Relaxed point defects in MnFe4Si3 (Amm2)

Each is one defect in a periodic cell, named by the atoms that it adds and removes. Nearby atoms may have rearranged, and its site needn't be the most stable one. Unless it was free, the lattice is the bulk crystal's, which may come from another functional.

One interstitial N atom (Fe24Mn6NSi18, net moment 60.9 μB), relaxed in r2SCAN with the lattice free:
49
Lattice="4.6637 5.8274 3.4287 0 -11.6547 0 13.982 0 0.0122" pbc="T T T"
Mn 4.632 -10.288 0.021
Mn 9.33 -10.305 0.029
Mn 4.632 -1.321 0.021
Mn 9.33 -1.304 0.029
Si 2.317 -5.804 0.095
Si 6.987 -5.804 0.093
Si 11.686 -5.804 0.137
Fe 1.147 -7.787 0.81
Fe 3.487 -7.784 0.802
Fe 5.81 -7.772 0.819
Fe 8.148 -7.769 0.81
Fe 10.471 -7.776 0.798
Fe 12.806 -7.766 0.821
Fe 1.147 -3.822 0.81
Fe 3.487 -3.824 0.802
Fe 5.81 -3.837 0.819
Fe 8.148 -3.84 0.81
Fe 10.471 -3.833 0.798
Fe 12.806 -3.843 0.821
N 1.168 0.023 0.788
Si 4.605 -5.804 1.393
Si 9.326 -5.804 1.439
Si 13.983 -5.804 1.44
Fe 2.298 -1.358 1.612
Fe 11.652 -1.35 1.63
Fe 6.979 -1.318 1.607
Fe 2.298 1.404 1.612
Fe 6.979 1.364 1.607
Fe 11.652 1.396 1.63
Si 4.633 -2.292 2.212
Si 9.325 -2.295 2.206
Si 13.932 -2.323 2.222
Si 4.633 2.338 2.212
Si 9.325 2.341 2.206
Si 13.932 2.369 2.222
Fe 6.958 -5.804 2.549
Fe 11.655 -5.804 2.513
Fe 16.313 -5.804 2.513
Fe 4.67 0.023 2.466
Fe 9.306 0.023 2.46
Fe 14.031 0.023 2.471
Si 7.014 -3.432 2.825
Si 7.014 3.478 2.825
Si 11.636 -3.501 2.868
Si 16.325 -3.505 2.877
Si 11.636 3.547 2.868
Si 16.325 3.551 2.877
Mn 4.68 -4.446 3.419
Mn 4.68 4.492 3.419
